Relaxed surfaces of NaHf5Ti2Te7Si7 (Cc)

Miller indices refer to the conventional cell with roughly a = 8.1 Å, b = 23.2 Å, c = 13.1 Å, beta = 119.8°. A slab's termination, or an adsorbate's site, needn't be the most stable one. Unless it was free, the lattice is the bulk crystal's, which may come from another functional.

A (010) slab (10 Hf, 2 Na, 14 Si, 14 Te and 4 Ti atoms), relaxed in r2SCAN:
44
Lattice="8.1241 0 0 -1.6214 11.3763 0 0 0 26.1456" pbc="T T F"
Na 0.017 6.144 7.729
Te 0.862 0.382 9.623
Te 4.054 1.989 9.627
Te 7.328 3.699 9.621
Te 2.396 5.303 9.618
Te 5.737 6.888 9.625
Te 4.007 10.169 9.626
Te 0.808 8.522 9.686
Hf 6.511 1.211 10.988
Hf 1.632 2.836 10.996
Hf 4.865 4.457 10.997
Hf 3.258 7.721 11.003
Hf 6.487 9.355 10.998
Ti 0.008 6.096 11.115
Ti 1.627 10.973 11.074
Si 4.861 0.397 13.058
Si 2.435 1.199 13.068
Si 0.009 2.021 13.079
Si 5.691 2.839 13.066
Si 3.236 3.669 13.086
Si 0.822 4.485 13.078
Si 6.512 5.286 13.06
Si 4.051 6.085 13.087
Si 1.624 6.887 13.078
Si -0.802 7.709 13.066
Si 4.88 8.528 13.08
Si 2.426 9.357 13.06
Si 0.012 10.173 13.067
Si 5.701 10.974 13.085
Ti 0.818 0.408 15.031
Hf 4.068 2.033 15.143
Hf 7.298 3.667 15.148
Ti 2.437 5.285 15.072
Hf 0.821 8.524 15.149
Hf 4.054 10.145 15.148
Hf 5.7 6.9 15.158
Te 6.548 1.2 16.521
Te 1.619 2.833 16.46
Te 4.818 4.481 16.519
Te 0.051 6.071 16.523
Te 3.244 7.677 16.518
Te 6.517 9.387 16.525
Te 1.585 10.991 16.527
Na 0.828 0.456 18.417

A (11-4) slab (40 Hf, 8 Na, 56 Si, 56 Te and 16 Ti atoms), relaxed in r2SCAN with the first 68 atoms held:
176
Lattice="12.2989 0 0 3.7137 27.0443 0 0 0 28.1104" pbc="T T F"
Te 7.104 1.702 11.673
Ti 4.922 3.642 11.695
Si 10.246 19.004 11.655
Hf 10.986 9.706 11.825
Te 8.944 11.751 11.855
Si 9.459 21.427 11.894
Te 5.535 6.462 12.122
Si 8.669 23.845 12.111
Na 8.322 4.707 12.214
Hf 3.415 8.517 12.162
Hf 9.38 14.577 12.271
Te 7.26 16.637 12.327
Na 4.467 18.368 12.279
Si 7.846 26.284 12.338
Si 3.34 1.686 12.566
Te 3.901 11.355 12.628
Hf 14.104 13.379 12.618
Si 2.524 4.1 12.777
Ti 7.863 19.461 12.76
Te 5.677 21.392 12.775
Si 1.709 6.512 13.013
Te 2.275 16.225 13.005
Hf 12.481 18.26 13.098
Hf 6.161 24.274 13.198
Si 13.223 8.968 13.271
Te 4.054 26.289 13.282
Si 12.405 11.382 13.506
Te 12.98 21.136 13.508
Ti 10.804 23.064 13.525
Hf 0.837 2.091 13.654
Te 11.057 4.128 13.666
Si 11.598 13.794 13.72
Hf 5.56 0.907 14.015
Si 10.803 16.242 13.951
Te 11.376 25.883 13.955
Hf 11.518 6.974 14.134
Te 9.393 9.017 14.159
Si 9.979 18.678 14.175
Te 5.991 3.738 14.41
Si 9.196 21.103 14.391
Hf 3.943 5.775 14.459
Ti 10 11.829 14.585
Te 7.846 13.781 14.614
Si 8.406 23.523 14.631
Te 4.421 8.659 14.898
Ti 2.239 10.599 14.921
Si 7.563 25.961 14.88
Si 3.062 1.339 15.12
Hf 8.303 16.663 15.051
Te 6.261 18.708 15.081
Si 2.273 3.757 15.336
Te 2.852 13.419 15.348
Na 5.639 11.663 15.44
Hf 13.031 15.474 15.388
Hf 6.697 21.534 15.497
Na 14.082 25.324 15.505
Si 1.449 6.197 15.563
Te 4.577 23.594 15.553
Si 12.956 8.643 15.791
Hf 11.421 20.336 15.844
Te 13.517 18.312 15.853
Te 11.579 1.304 16
Si 12.14 11.057 16.003
Ti 5.18 26.417 15.985
Si 11.325 13.468 16.239
Te 11.891 23.181 16.231
Hf 9.798 25.217 16.323
Hf 12.063 4.186 16.424
Te 4.032 12.084 7.1
Te 14.43 16.785 7.246
Si 3.768 2.314 7.637
Te 12.738 5.237 7.56
Te 12.754 21.661 7.781
Si 3.228 4.713 7.935
Hf 2.303 14.057 7.898
Te 4.709 26.993 7.95
Si 2.383 7.462 8.216
Si 13.581 9.737 8.319
Hf 12.885 18.866 8.284
Te 11.378 26.424 8.306
Si 12.831 12.135 8.539
Hf 1.422 2.752 8.663
Ti 6.574 25.165 8.665
Si 12.063 14.492 8.829
Ti 11.224 23.677 8.805
Hf 5.98 1.606 9.028
Te 10.015 9.769 9.016
Na 6.708 11.857 8.962
Si 11.295 16.848 9.006
Hf 12.102 7.715 9.069
Te 6.52 4.415 9.225
Si 10.426 19.325 9.219
Te 8.492 14.472 9.392
Hf 4.465 6.445 9.493
Si 9.657 21.727 9.459
Si 8.824 24.135 9.516
Na 14.297 26.333 9.525
Te 4.99 9.253 9.735
Ti 10.542 12.519 9.669
Hf 2.891 11.306 9.761
Te 6.774 19.355 9.918
Si 8.11 26.661 9.869
Hf 8.815 17.298 10.043
Si 3.562 2.03 10.089
Si 2.784 4.441 10.342
Te 3.492 14.318 10.348
Ti 13.457 16.124 10.349
Te 4.945 24.015 10.406
Si 1.967 6.846 10.546
Hf 7.214 22.126 10.538
Si 13.494 9.299 10.741
Te 14.19 19.026 10.69
Te 11.985 2.118 10.846
Hf 11.932 21.013 10.765
Hf 1.866 0.001 10.879
Si 12.684 11.74 10.97
Te 12.533 23.886 11.146
Si 11.887 14.143 11.23
Hf 10.332 25.854 11.214
Te 10.558 6.745 11.279
Ti 12.703 4.877 11.447
Si 11.069 16.596 11.429
Te 9.81 6.154 16.496
Si 10.523 15.925 16.464
Ti 4.403 2.985 16.714
Si 9.721 18.324 16.682
Te 6.623 1.138 16.756
Hf 10.457 9.034 16.876
Si 8.912 20.772 16.911
Te 8.252 11.012 16.968
Te 5.159 5.825 17.228
Si 8.114 23.181 17.168
Hf 2.893 7.872 17.255
Hf 8.862 13.913 17.376
Te 6.514 15.883 17.357
Si 7.306 25.633 17.369
Si 2.833 1.009 17.583
Hf 13.568 12.756 17.595
Ti 7.345 18.807 17.742
Si 2.01 3.423 17.813
Te 3.492 10.819 17.839
Te 4.995 20.636 17.769
Si 1.194 5.859 18.034
Ti 11.858 17.573 18.007
Si 12.669 8.245 18.238
Te 13.884 15.555 18.294
Hf 5.624 23.664 18.385
Te 15.808 25.717 18.387
Na 7.772 3.723 18.506
Na 3.853 17.652 18.488
Hf 10.365 22.419 18.544
Hf 0.349 1.519 18.59
Si 11.952 10.744 18.572
Si 11.137 13.191 18.683
Te 12.292 20.271 18.709
Ti 11.103 6.363 18.849
Hf 5.053 0.21 18.949
Si 10.346 15.637 18.892
Si 9.5 18.041 19.096
Te 10.843 25.255 19.129
Te 10.9 3.643 19.342
Hf 3.456 5.087 19.262
Si 8.714 20.367 19.326
Hf 9.496 11.178 19.42
Ti 1.806 9.71 19.553
Si 7.933 22.793 19.622
Si 5.809 26.901 19.714
Te 9.506 8.363 19.817
Hf 7.832 16.075 19.762
Si 7.377 25.209 19.825
Te 5.006 2.865 20.04
Hf 6.189 20.849 20.238
Te 3.28 7.643 20.407
Te 7.901 13.311 20.369
Te 6.158 18.068 20.836
Te 4.639 22.89 21.1

A (130) slab (20 Hf, 4 Na, 28 Si, 28 Te and 8 Ti atoms), relaxed in r2SCAN with the first 37 atoms held:
88
Lattice="13.1037 0 0 -6.0474 15.7065 0 0 0 26.668" pbc="T T F"
Te -2.253 6.893 11.218
Na 4.812 3.327 11.288
Si 6.318 11.515 11.268
Na 11.364 3.669 11.6
Te 5.282 0.091 11.695
Hf 0.259 8.284 11.726
Si 3.778 11.174 11.659
Te 5.759 6.258 11.946
Hf 4.795 13.73 11.918
Si 1.272 10.837 12.028
Si -1.258 10.496 12.387
Hf 8.313 7.609 12.468
Te -5.791 15.054 12.522
Te 0.746 5.611 12.713
Hf -0.255 13.053 12.658
Si -3.794 10.173 12.762
Si 6.805 9.835 13.126
Ti 3.265 6.993 13.273
Ti 7.801 12.309 13.346
Te 2.283 14.365 13.256
Te 8.861 4.9 13.401
Si 4.264 9.47 13.503
Si 1.782 9.136 13.871
Ti -1.758 6.319 14.037
Te -2.809 13.698 13.955
Te 3.763 4.259 14.128
Ti 2.778 11.61 14.088
Si -0.758 8.778 14.247
Si 9.84 8.441 14.616
Hf 6.314 5.555 14.726
Te 5.282 12.994 14.67
Te -1.269 3.563 14.86
Hf -2.254 10.995 14.913
Si 7.309 8.116 14.989
Si 4.774 7.772 15.345
Te 0.293 12.375 15.442
Hf 1.252 4.885 15.463
Te -3.369 10.601 7.495
Te 4.801 9.877 8.157
Ti -0.92 11.599 8.251
Si 0.091 13.941 8.321
Si -2.287 13.687 8.744
Te -0.165 8.997 8.793
Te 6.907 1.906 8.921
Ti 7.315 10.968 8.911
Ti 4.819 0.324 9.043
Si -4.801 13.367 9.067
Te 2.238 1.241 9.429
Si 5.819 13.073 9.426
Te 7.806 8.282 9.645
Hf 2.333 10.277 9.562
Si 3.289 12.814 9.817
Hf 6.897 15.484 9.826
Si 0.752 12.48 10.138
Hf -2.776 9.618 10.187
Te 10.349 0.701 10.335
Hf 1.695 15.059 10.345
Te 2.785 7.548 10.485
Si -1.767 12.149 10.581
Hf 5.284 8.969 10.922
Si -4.321 11.81 10.932
Hf -3.293 14.363 11.151
Si 2.293 7.459 15.702
Hf 5.805 10.32 15.701
Na -5.021 15.201 15.781
Si -0.258 7.124 16.037
Te 8.3 11.764 16.138
Te 6.822 2.932 16.297
Hf 9.37 4.279 16.283
Na 2.953 14.936 16.29
Hf 0.75 9.662 16.446
Si 10.352 6.817 16.474
Hf 4.235 3.787 16.8
Si 7.812 6.499 16.828
Te 3.261 11.077 16.897
Hf 8.766 9.025 17.073
Te 1.849 2.233 17.203
Si 5.288 6.2 17.204
Hf -0.822 3.151 17.565
Si 2.767 5.861 17.572
Hf 3.776 8.374 17.82
Te -1.849 10.299 17.834
Te 10.037 1.65 17.882
Si 0.272 5.595 17.889
Si 10.977 5.369 18.323
Ti -1.101 7.687 18.376
Te 6.342 9.518 18.535
Te 1.291 8.775 19.221

A (22-1) slab (30 Hf, 6 Na, 42 Si, 42 Te and 12 Ti atoms), relaxed in r2SCAN with the first 48 atoms held:
132
Lattice="12.2989 0 0 1.6122 23.2145 0 0 0 26.0676" pbc="T T F"
Si 2.511 1.537 11.018
Te 7.661 23.034 11.052
Te 11.092 0.662 11.258
Si 3.866 22.185 11.281
Ti 5.483 15.556 11.375
Ti 0.395 3.095 11.451
Si 3.601 19.681 11.545
Te 7.068 18.009 11.572
Si 3.349 17.112 11.806
Te 12.134 18.823 11.779
Hf 5.027 10.459 11.941
Na 9.399 20.37 12.005
Ti 13.76 21.24 11.967
Te 6.57 12.951 12.118
Si 3.086 14.587 12.078
Si 2.799 12.035 12.355
Te 11.556 13.706 12.361
Hf 4.489 5.367 12.485
Hf 13.14 16.154 12.476
Si 2.536 9.485 12.638
Te 6.033 7.831 12.715
Si 2.269 6.958 12.906
Te 11.006 8.633 12.891
Hf 3.953 0.298 13.018
Hf 12.599 11.063 13.019
Si 1.991 4.394 13.162
Te 5.512 2.756 13.254
Te 10.508 3.529 13.333
Si 1.728 1.889 13.426
Hf 12.064 5.994 13.553
Hf 5.02 18.434 13.565
Te 6.612 20.867 13.691
Si 3.059 22.537 13.677
Si 2.786 20.012 13.946
Te 11.605 21.665 13.873
Na 8.762 14.155 14.034
Hf 11.528 0.914 14.103
Hf 4.478 13.334 14.119
Te 6.056 15.792 14.217
Si 2.525 17.458 14.232
Si 2.243 14.91 14.508
Te 11.032 16.541 14.455
Ti 3.851 8.259 14.607
Hf 12.594 19.029 14.656
Te 5.513 10.665 14.81
Si 1.975 12.383 14.776
Si 1.719 9.817 15.039
Te 10.557 11.508 15.016
Te 1.927 12.728 7.117
Te 7.198 6.882 7.284
Te 6.63 2.1 7.666
Si 4.264 11.311 7.702
Te 12.69 7.93 7.909
Ti 5.871 4.742 8.036
Si 3.889 8.754 7.964
Si 3.761 6.203 8.149
Ti 2.517 15.211 8.068
Te 7.724 20.177 8.111
Te 12.18 2.821 8.414
Ti 1.951 10.256 8.43
Hf 6.976 22.874 8.405
Si 3.493 3.717 8.456
Si 3.228 1.207 8.658
Te 7.277 15.112 8.728
Hf 1.312 5.299 8.801
Na 9.646 8.23 8.758
Hf 6.471 17.807 8.915
Si 4.577 21.85 8.937
Te 13.269 20.965 9.028
Si 4.309 19.372 9.183
Hf 0.798 0.227 9.328
Hf 5.972 12.7 9.342
Na 9.23 2.937 9.427
Te 12.594 15.928 9.37
Si 4.072 16.801 9.356
Hf 5.562 7.573 9.718
Te 7.038 10.095 9.692
Si 3.89 14.249 9.804
Hf 1.886 18.387 9.875
Si 3.554 11.654 10.01
Te 12.061 10.861 10.07
Si 3.316 9.138 10.272
Hf 1.378 13.268 10.315
Hf 4.993 2.491 10.353
Si 3.047 6.589 10.489
Te 6.735 4.884 10.577
Te 11.523 5.676 10.712
Si 2.767 4.07 10.777
Ti 5.941 20.621 10.848
Hf 0.791 8.189 10.865
Ti 3.372 3.193 15.149
Ti 12.211 13.947 15.201
Te 4.96 5.65 15.319
Si 1.467 7.307 15.267
Te 9.811 6.557 15.438
Si 1.208 4.782 15.557
Ti 11.651 8.875 15.688
Hf 4.501 21.32 15.724
Si 0.936 2.255 15.776
Te 4.498 0.541 15.936
Si 2.307 22.924 16.043
Hf 3.987 16.179 16.157
Hf 10.978 3.84 16.307
Si 2.007 20.345 16.255
Te 9.614 1.262 16.454
Na 7.337 8.537 16.606
Te 5.581 18.635 16.646
Hf 3.452 11.133 16.718
Si 1.792 17.752 16.714
Hf 12.19 21.851 16.678
Si 1.545 15.206 16.864
Na 6.86 3.131 17.093
Si 1.293 12.738 17.123
Te 4.91 13.622 17.091
Hf 11.679 16.761 17.123
Hf 2.933 6.091 17.243
Te 10.813 19.453 17.25
Si 1.006 10.149 17.373
Si 0.751 7.696 17.563
Te 4.379 8.545 17.645
Hf 11.19 11.729 17.646
Hf 2.334 1.117 17.729
Si 0.484 5.19 17.899
Te 10.413 14.413 17.933
Ti 3.365 19.312 17.967
Si 0.299 2.701 18.078
Te 3.913 3.497 18.123
Hf 10.575 6.677 18.073
Si 13.881 23.129 18.37
Te 9.858 9.378 18.485
Te 9.219 4.411 18.753
Te 4.038 21.731 18.946

A (021) slab (20 Hf, 4 Na, 28 Si, 28 Te and 8 Ti atoms), relaxed in r2SCAN with the first 46 atoms held:
88
Lattice="8.1241 0 0 2.4406 16.2537 0 0 0 32.0356" pbc="T T F"
Te 1.58 1.077 11.79
Te 4.121 11.105 12.16
Si 1.617 6.374 12.275
Hf 2.445 3.752 12.543
Ti 6.511 9.494 12.624
Te 4.931 2.198 12.924
Si 7.324 6.955 12.855
Si 4.894 7.528 13.416
Te 7.318 12.2 13.364
Hf 5.691 4.899 13.721
Hf 1.634 10.692 13.705
Na 7.317 0.14 13.859
Te 8.129 3.38 14.043
Si 2.429 8.065 14.009
Te 2.39 13.387 14.509
Si 8.125 8.635 14.571
Ti 8.93 6.089 14.81
Hf 4.88 11.847 14.876
Si 5.704 9.224 15.147
Te 3.201 4.501 15.253
Te 5.743 14.522 15.625
Si 3.258 9.787 15.746
Hf 4.092 7.172 16.036
Ti 8.119 12.912 16.088
Si 8.931 10.372 16.321
Te 6.553 5.594 16.41
Te 8.935 15.622 16.801
Si 6.513 10.94 16.914
Hf 7.31 8.303 17.194
Hf 3.282 14.115 17.196
Te 1.621 6.747 17.534
Si 4.084 11.489 17.498
Te 1.637 0.579 18.002
Si 9.742 12.071 18.047
Na 2.444 3.791 18.246
Hf 6.5 15.25 18.349
Hf 2.434 9.445 18.358
Si 7.314 12.622 18.629
Te 4.889 7.924 18.769
Te 4.831 1.703 19.141
Si 4.894 13.185 19.229
Ti 5.701 10.657 19.448
Hf 7.307 0.138 19.515
Si 2.447 13.773 19.804
Te 8.082 9.039 19.915
Te 8.183 2.813 20.285
Te 7.228 6.379 7.472
Si 2.241 2.735 8.217
Ti 1.458 5.12 8.166
Te 2.489 7.666 8.522
Te 5.471 15.372 8.582
Si 8.056 3.167 8.873
Hf 4.913 6.216 9.137
Hf 0.828 0.653 9.172
Si 5.669 3.603 9.394
Si 3.21 4.171 9.922
Te 5.712 8.908 9.9
Hf 3.99 1.555 10.139
Te 6.422 0 10.152
Hf 8.106 7.294 10.172
Si 0.784 4.696 10.585
Na 6.104 13.208 10.615
Te 8.911 9.973 11.002
Si 6.484 5.24 11.118
Ti 7.264 2.718 11.351
Hf 3.245 8.423 11.364
Si 4.06 5.823 11.706
Si 8.134 14.326 20.361
Ti 2.5 1.18 20.723
Hf 8.946 11.724 20.694
Si 5.722 14.903 20.951
Te 3.288 10.18 21.069
Si 3.295 15.458 21.495
Na 6.113 7.037 21.555
Hf 5.764 2.332 21.923
Te 3.337 3.891 21.914
Hf 4.094 12.853 21.892
Te 6.495 11.3 22.148
Si 8.971 15.965 22.145
Si 4.102 0.25 22.667
Ti 7.289 13.975 22.812
Hf 0.799 3.262 22.892
Si 1.721 0.769 23.203
Te 6.716 4.787 23.494
Te 9.616 12.459 23.527
Si 7.485 1.196 23.846
Hf 2.638 14.98 24.028
Te 5.112 13.725 24.557

A (11-1) slab (20 Hf, 4 Na, 28 Si, 28 Te and 8 Ti atoms), relaxed in r2SCAN with the first 39 atoms held:
88
Lattice="11.4913 0 0 0.5732 12.2855 0 0 0 30.1971" pbc="T T F"
Si 4.315 3.116 11.859
Si 10.061 3.142 11.868
Hf 6.034 5.273 12.008
Te 11.177 11.568 12.386
Te 11.76 6.563 12.482
Ti 4.89 0.703 12.838
Si 6.6 2.742 12.94
Si 0.854 2.767 12.949
Hf 2.597 4.908 13.072
Te 8.375 6.201 13.534
Te 7.747 11.279 13.452
Hf 1.437 0.234 13.876
Si 3.178 2.381 14.03
Si 8.924 2.376 14.029
Ti 10.635 4.432 14.13
Te 4.336 10.853 14.474
Te 4.858 5.827 14.653
Ti 10.053 12.228 14.985
Si 5.443 2.012 15.1
Si 11.189 2.005 15.097
Hf 7.182 4.158 15.235
Na 10.659 7.834 15.306
Te 0.829 10.494 15.599
Te 1.428 5.395 15.67
Hf 6.599 11.769 16.058
Si 2.025 1.644 16.185
Si 7.771 1.622 16.177
Ti 3.735 3.701 16.288
Te 8.928 10.124 16.647
Te 9.508 5.098 16.737
Hf 3.167 11.393 17.132
Si 10.054 1.242 17.258
Si 4.308 1.275 17.269
Hf 0.28 3.398 17.414
Te 6.002 4.684 17.842
Te 5.441 9.7 17.825
Hf 11.207 11.007 18.25
Si 0.867 0.874 18.363
Si 6.613 0.88 18.366
Si 5.383 3.953 7.488
Te 2.754 7.551 7.616
Te 1.605 1.105 7.876
Te 10.376 6.625 8.326
Si 9.594 3.459 8.353
Na 2.47 10.418 8.462
Hf 7.064 2.146 8.6
Hf 7.576 5.086 8.582
Si 3.214 4.179 8.736
Te 9.509 0.729 8.895
Ti 4.691 6.215 8.924
Hf 3.754 1.71 9.573
Hf 1.421 5.968 9.73
Si 11.328 3.813 9.835
Si 5.417 3.858 9.849
Te 7.087 7.422 10.06
Te 6.572 12.244 10.088
Hf 0.378 1.292 10.591
Si 2.053 3.443 10.817
Si 7.77 3.483 10.802
Hf 9.56 5.607 10.917
Te 3.226 11.91 11.305
Te 3.671 7 11.357
Hf 8.331 0.968 11.676
Na 5.576 9.455 11.9
Hf 8.331 3.062 18.536
Te 2.63 4.388 18.814
Te 2.076 9.288 18.895
Hf 7.722 10.636 19.306
Si 3.175 0.532 19.413
Si 8.9 0.504 19.366
Hf 4.866 2.69 19.682
Te 10.078 8.781 20.034
Te 10.671 3.993 20.186
Ti 4.214 10.424 20.403
Si 5.42 0.159 20.466
Si 11.205 0.203 20.526
Hf 1.521 2.368 20.588
Te 7.208 3.387 21.224
Hf 0.897 10.03 21.354
Si 2.551 12.159 21.416
Ti 9.429 1.858 21.476
Na 3.442 6.159 21.495
Si 8.318 12.204 21.489
Te 6.395 9.106 21.574
Ti 8.839 9.9 22.108
Te 3.545 3.156 22.316
Si 10.505 11.851 22.528
Te 2.902 8.883 22.798

A (13-2) slab (30 Hf, 6 Na, 42 Si, 42 Te and 12 Ti atoms), relaxed in r2SCAN with the first 58 atoms held:
132
Lattice="14.9799 0 0 -7.0519 14.8463 0 0 0 29.7962" pbc="T T F"
Ti 2.428 2.805 11.82
Ti 0.223 12.618 11.753
Te -1.939 10.677 11.87
Si 1.988 0.166 11.967
Si 4.171 14.723 12.324
Te 8.179 4.193 12.423
Hf 3.746 11.997 12.391
Hf 5.951 2.321 12.567
Te 1.52 10.132 12.565
Si -1.528 14.433 12.648
Si 7.705 14.145 13.006
Te 11.632 3.643 13.109
Ti 9.473 1.681 13.204
Te 5.112 9.556 13.241
Ti 7.268 11.519 13.157
Si 1.971 13.898 13.332
Te 0.266 3.123 13.738
Si -3.746 13.617 13.695
Hf -4.178 10.89 13.779
Hf 13.007 1.215 13.957
Te 8.583 9.049 13.986
Si 5.515 13.333 14.051
Te 3.725 2.567 14.425
Si -0.217 13.062 14.358
Hf -0.674 10.333 14.483
Hf 1.53 0.653 14.656
Te -2.911 8.421 14.652
Si -5.962 12.779 14.719
Te 7.316 2.037 15.137
Hf 2.872 9.799 15.15
Si 3.319 12.528 15.075
Hf 5.077 0.121 15.326
Te 0.689 7.875 15.358
Si -2.428 12.244 15.435
Na 9.494 4.489 15.457
Na 2.004 4.851 15.746
Si 6.818 11.981 15.749
Te 10.788 1.423 15.798
Hf 6.379 9.251 15.843
Te 4.142 7.329 16.047
Hf 1.532 14.414 16.014
Si 1.102 11.689 16.103
Si -4.618 11.406 16.46
Te 14.273 0.914 16.557
Ti 9.918 8.772 16.577
Ti 5.071 13.805 16.644
Te 7.756 6.831 16.694
Si 4.63 11.166 16.792
Si -1.115 10.877 17.149
Te 2.894 0.347 17.247
Hf -1.539 8.151 17.215
Te 11.214 6.286 17.39
Hf 8.594 13.322 17.392
Si 8.167 10.587 17.472
Si 2.419 10.299 17.83
Te -0.705 14.644 17.933
Ti 1.983 7.673 17.981
Ti -2.865 12.681 18.029
Si 1.444 3.423 7.568
Te 6.659 14.016 7.656
Hf 1.006 0.86 7.754
Te 1.508 7.202 7.772
Si 4.937 2.849 8.229
Te 5.425 6.536 8.152
Te -4.559 13.368 8.286
Ti 4.558 0.407 8.571
Si -0.647 2.751 8.631
Ti 0.002 5.285 8.671
Si 8.549 2.422 8.904
Hf 3.265 4.995 9.017
Te -1.102 12.857 9.011
Hf 1.043 14.693 9.143
Si 2.83 2.263 9.269
Te 8.991 6.253 9.355
Si 12.129 2.029 9.585
Hf 6.801 4.483 9.696
Te -2.403 5.755 9.749
Te 2.462 12.284 9.676
Hf 4.663 14.181 9.71
Si 6.374 1.778 9.906
Si 0.648 1.502 10.33
Na -0.146 8.388 10.261
Na 6.82 8.381 10.302
Hf 8.123 13.642 10.279
Hf 10.322 3.981 10.474
Si 9.904 1.25 10.599
Te 5.988 11.698 10.566
Si 4.15 0.969 11.013
Hf -3.313 13.096 10.992
Te 1.192 5.302 11.089
Hf -1.122 3.464 11.209
Te 9.434 11.203 11.203
Si 13.423 0.71 11.298
Te 4.633 4.78 11.577
Si 7.718 0.399 11.696
Si -3.311 10.059 18.093
Te -0.214 5.681 18.221
Si 5.965 9.76 18.501
Hf 5.529 7.013 18.591
Te 2.904 14.115 18.592
Te 3.224 5.172 18.741
Si 0.256 9.497 18.785
Hf 0.669 12.218 18.803
Si 9.486 9.213 19.191
Te 6.353 13.615 19.228
Hf 9.061 6.489 19.333
Si 3.759 8.968 19.472
Hf 4.214 11.675 19.517
Na 4.576 2.041 19.612
Na 12.572 2.019 19.603
Si -1.968 8.681 19.884
Te 6.81 4.714 20.058
Hf -2.401 5.976 20.096
Hf 7.678 11.134 20.084
Te -5.103 13.027 20.115
Si 7.26 8.441 20.217
Te 10.393 4.185 20.396
Si 1.578 8.204 20.534
Hf -3.686 10.615 20.644
Hf 1.138 5.476 20.799
Te -1.544 12.453 20.782
Si 10.834 8.039 20.893
Ti 4.415 5.187 21.163
Si 5.053 7.718 21.171
Ti -0.157 10.058 21.224
Te 1.911 11.945 21.508
Si -0.535 7.612 21.564
Te -1.031 3.944 21.668
Te 2.893 3.271 22.046
Hf 3.403 9.612 22.046
Te 5.678 11.302 22.138
Si 2.963 7.047 22.238

A (001) slab (10 Hf, 2 Na, 14 Si, 14 Te and 4 Ti atoms), relaxed in r2SCAN with the first 19 atoms held:
44
Lattice="8.1241 0 0 -4.0621 11.6087 0 0 0 27.183" pbc="T T F"
Hf 4.87 3.728 11.547
Te 4.877 9.192 11.54
Si 0.817 5.801 11.552
Te 2.448 2.355 12.407
Si -1.634 5.816 12.373
Hf 2.439 7.881 12.373
Hf -0.006 3.729 13.179
Si 4.073 5.807 13.193
Te -0.051 9.238 13.188
Te 5.642 2.349 14.007
Si 1.643 5.791 13.995
Ti -2.446 7.793 13.983
Na 3.255 0.232 14.829
Ti 3.26 3.832 14.805
Si -0.823 5.822 14.794
Te 3.302 9.267 14.78
Te 0.869 2.357 15.601
Si 4.874 5.808 15.595
Hf 0.841 7.878 15.617
Te 0.499 2.703 7.286
Te -2.045 8.732 7.958
Na -3.862 11.377 8.47
Te 4.07 2.859 8.722
Ti 6.629 3.681 8.702
Si -0.125 5.739 9.289
Ti 4.124 7.803 9.411
Te 1.688 8.976 9.611
Hf 1.574 3.707 9.92
Si 5.677 5.792 10.016
Hf -0.815 7.905 10.648
Te 7.306 2.167 10.819
Si 3.23 5.771 10.757
Hf 6.491 3.749 16.39
Si 2.524 5.784 16.387
Te -1.66 9.27 16.611
Si 0.175 5.72 16.959
Hf 4.035 7.829 17.224
Te 4.102 2.294 17.288
Hf 1.703 3.786 17.919
Si 5.466 5.718 18.121
Te 1.688 9.104 18.318
Hf -0.659 7.528 18.575
Si 3.209 5.77 18.753
Si -0.638 4.849 18.994
